Relaxed structures: Eu on AlSb(110)

The contact is strained to fit the semiconductor's face, in one or more orientations, and the learned potential PET-MAD chose the terminations. DFT then relaxed each cell, with the semiconductor's middle held.

A periodic cell with two interfaces (Al31Eu25Sb39), relaxed in r2SCAN:
95
Lattice="0 6.1803 0 -13.1104 0 0 3.442 0.7468 37.7991" pbc="T T T"
Sb -10.925 1.545 1.093
Sb -6.555 1.545 1.093
Sb -2.185 1.545 1.093
Al -8.74 6.18 1.093
Al -4.37 6.18 1.093
Al 0 6.18 1.093
Al -10.925 3.09 3.278
Al -6.555 3.09 3.278
Al -2.185 3.09 3.278
Sb -8.74 4.635 3.278
Sb -4.37 4.635 3.278
Sb 0 4.635 3.278
Sb -10.925 1.545 5.463
Sb -6.555 1.545 5.463
Sb -2.185 1.545 5.463
Al -8.74 6.18 5.463
Al -4.37 6.18 5.463
Al 0 6.18 5.463
Al -10.931 3.095 7.636
Al -6.57 3.148 7.624
Al -2.122 3.089 7.662
Sb -8.765 4.679 7.68
Sb -4.338 4.694 7.714
Sb 0.031 4.673 7.684
Sb -6.65 1.545 9.774
Sb -1.989 1.482 9.834
Sb -10.985 1.632 9.878
Al -8.766 6.028 10.046
Al -4.341 6.267 10.047
Al 0.082 5.946 10.115
Eu -4.287 3.312 10.714
Eu -8.731 3.084 11.678
Eu -0.198 3.247 12.085
Eu -10.819 6.195 12.599
Eu -6.414 5.907 12.688
Eu -2.189 0.386 13.405
Sb -3.34 3.564 13.615
Sb -8.561 1.409 14.689
Sb 0.67 4.804 14.982
Eu -9.12 4.516 15.404
Eu -5.527 2.352 15.474
Eu 1.267 1.713 15.739
Eu -2.032 3.939 16.485
Sb -2.909 0.86 17.2
Eu -5.909 5.423 17.184
Eu -8.852 1.846 18.11
Eu 1.597 4.791 18.214
Eu -5.205 2.24 19.257
Eu -0.311 1.77 19.615
Eu -3.029 5.1 19.831
Eu -7.88 5.128 20.521
Eu 0.865 4.998 22.044
Sb -6.226 1.504 22.19
Eu -9.442 2.044 22.51
Eu -2.864 1.954 22.566
Sb 0.497 1.879 22.902
Sb -2.362 5.077 22.856
Eu -5.683 4.531 23.332
Sb -9.106 5.117 23.788
Eu -0.868 3.375 25.348
Sb -4.08 2.819 25.64
Eu 1.787 0.638 25.683
Eu -7.175 1.114 25.753
Eu -3.191 6.064 25.808
Al -9.503 3.446 25.926
Al 1.51 3.78 27.775
Sb -0.785 5.426 27.827
Al -7.554 3.778 27.867
Al -3.268 3.785 28.018
Sb -5.429 5.434 27.983
Sb -9.524 5.611 28.001
Al -0.866 0.717 30.105
Sb -7.496 2.332 30.142
Sb 1.277 2.35 30.083
Al -5.354 0.749 30.165
Sb -3.099 2.233 30.158
Al -9.665 0.814 30.253
Al -7.483 3.837 32.336
Al -3.113 3.837 32.336
Al 1.257 3.837 32.336
Sb -9.668 5.382 32.336
Sb -5.298 5.382 32.336
Sb -0.928 5.382 32.336
Al -9.668 0.747 34.522
Al -5.298 0.747 34.522
Al -0.928 0.747 34.522
Sb -7.483 2.292 34.522
Sb -3.113 2.292 34.522
Sb 1.257 2.292 34.522
Al -7.483 3.837 36.707
Al -3.113 3.837 36.707
Al 1.257 3.837 36.707
Sb -9.668 5.382 36.707
Sb -5.298 5.382 36.707
Sb -0.928 5.382 36.707

A periodic cell with two interfaces (Al32Eu27Sb38), relaxed in r2SCAN:
97
Lattice="4.3701 6.1803 0 -8.7402 6.1803 0 0.6342 3.4543 40.0639" pbc="T T T"
Al -4.37 6.18 1.093
Al 0 6.18 1.093
Sb -6.555 7.725 1.093
Sb -2.185 7.725 1.093
Sb 2.185 7.725 1.093
Al -4.37 12.361 1.093
Al -2.185 3.09 3.278
Sb -4.37 4.635 3.278
Sb 0 4.635 3.278
Al -6.555 9.27 3.278
Al -2.185 9.27 3.278
Sb -4.37 10.816 3.278
Al -4.37 6.18 5.463
Al 0 6.18 5.463
Sb -6.555 7.725 5.463
Sb -2.185 7.725 5.463
Sb 2.185 7.725 5.463
Al -4.37 12.361 5.463
Al -2.315 3.17 7.534
Sb -0.017 4.611 7.587
Sb -4.467 4.784 7.734
Al -6.54 9.21 7.727
Al -2.132 9.236 7.692
Sb -4.354 10.843 7.773
Al 0.287 6.139 9.75
Sb 2.145 7.989 9.867
Sb -6.779 7.978 10.11
Sb -1.905 7.993 10.073
Al -4.766 12.271 10.15
Eu -2.569 4.991 10.305
Eu -1.877 11.093 10.887
Al 1.929 4.372 11.054
Eu -4.271 8.189 12.349
Eu -0.572 2.714 12.497
Eu 0.189 7.23 12.72
Al -4.623 11.728 12.843
Sb -2.492 5.546 13.521
Sb 1.996 4.047 13.761
Sb -2.493 10.317 14.115
Eu -7.123 7.284 15.144
Sb 2.502 7.693 15.267
Eu 0.343 10.11 15.814
Eu -0.112 5.173 16.039
Eu -2.905 7.646 16.061
Eu -4.975 10.838 16.399
Eu 3.414 8.045 18.211
Eu -6.122 6.871 18.777
Eu -2.395 5.487 19.373
Eu 1.339 4.897 19.971
Eu -0.119 8.416 20.348
Eu -3.72 9.832 20.862
Eu 4.009 7.947 21.762
Eu -4.797 5.856 22.166
Eu -1.13 5.42 23.044
Eu 0.941 8.926 24.02
Eu 2.09 4.542 24.16
Eu -3.004 12.205 24.41
Eu -2.935 8.192 24.543
Sb 4.037 8.675 25.016
Sb -0.077 11.583 25.565
Sb -0.201 6.782 25.873
Sb -4.423 10.359 26.475
Eu -1.777 4.504 27.437
Eu 2.664 6.875 27.401
Eu -5.996 7.791 27.542
Eu -1.386 9.262 27.897
Al -4.158 10.8 29.126
Al -1.454 6.506 29.935
Sb 0.853 8.138 30.027
Sb -3.8 14.522 30.025
Sb -3.852 8.144 30.081
Al -2.04 12.411 30.218
Al 3.06 6.461 30.454
Sb -1.547 5.128 32.343
Al 0.754 9.591 32.329
Al 0.57 3.483 32.381
Al -3.742 9.548 32.397
Sb -1.531 11.082 32.463
Sb -5.916 11.099 32.557
Al -1.551 6.544 34.601
Al 2.819 6.544 34.601
Sb -3.736 8.089 34.601
Sb 0.634 8.089 34.601
Al -1.551 12.725 34.601
Sb -3.736 14.27 34.601
Al 0.634 3.454 36.786
Sb -1.551 4.999 36.786
Al -3.736 9.635 36.786
Al 0.634 9.635 36.786
Sb -5.921 11.18 36.786
Sb -1.551 11.18 36.786
Al -1.551 6.544 38.971
Al 2.819 6.544 38.971
Sb -3.736 8.09 38.971
Sb 0.634 8.089 38.971
Al -1.551 12.725 38.971
Sb -3.736 14.27 38.971

A periodic cell with two interfaces (Al20Eu22Sb26), relaxed in r2SCAN:
68
Lattice="4.3701 6.1803 0 -4.3701 6.1803 0 1.2542 2.5189 42.6997" pbc="T T T"
Al 0 6.18 1.093
Sb -2.185 7.725 1.093
Sb 2.185 7.725 1.093
Al 0 12.361 1.093
Sb 0 4.635 3.278
Al -2.185 9.27 3.278
Al 2.185 9.27 3.278
Sb 0 10.816 3.278
Al 0 6.18 5.463
Sb -2.185 7.725 5.463
Sb 2.185 7.725 5.463
Al 0 12.361 5.463
Al -2.224 9.233 7.675
Al 2.153 9.257 7.651
Sb -0.013 4.729 7.776
Sb -0.017 10.904 7.777
Al 0.054 1.251 8.474
Al 0.028 7.443 8.471
Sb -2.146 7.98 10.121
Sb 2.247 7.981 10.06
Eu -2.149 4.9 10.593
Eu 2.219 4.907 10.576
Eu -0.001 1.842 12.623
Eu 0.125 8.021 12.565
Sb 0.049 4.929 12.977
Sb 0.038 11.113 12.976
Eu 2.227 5.516 15.186
Eu 2.227 10.551 15.182
Eu -2.08 8.085 17.698
Eu 2.325 8.134 18.314
Eu 0.121 4.99 18.817
Eu 0.085 11.142 18.823
Eu 0.379 1.906 21.336
Eu -0.087 8.033 21.4
Eu 2.214 10.877 21.906
Eu 2.418 5.2 22.04
Eu -0.044 5.555 24.809
Eu 2.796 8.111 25.006
Eu -2.338 8.297 25.079
Eu 0.225 10.904 25.092
Sb 0.259 8.091 27.058
Sb 0.353 13.15 27.524
Eu 1.902 5.168 27.812
Eu 2.2 10.491 28.053
Eu -1.248 7.58 29.945
Eu 3.428 7.608 30.444
Sb -0.115 4.539 30.521
Sb -1.562 10.604 30.742
Sb 1.246 13.208 32.746
Sb 1.187 7.435 32.815
Al -0.798 5.631 32.919
Al 3.254 5.657 33.07
Al 1.241 2.407 34.971
Al 1.249 8.755 35.079
Sb -0.994 10.197 35.127
Sb 3.482 10.22 35.06
Al -0.931 5.609 37.237
Al 3.439 5.609 37.237
Sb 1.254 7.154 37.237
Sb 1.254 13.334 37.237
Al 1.254 2.519 39.422
Al 1.254 8.699 39.422
Sb -0.931 10.244 39.422
Sb 3.439 10.244 39.422
Al -0.931 5.609 41.607
Al 3.439 5.609 41.607
Sb 1.254 7.154 41.607
Sb 1.254 13.334 41.607
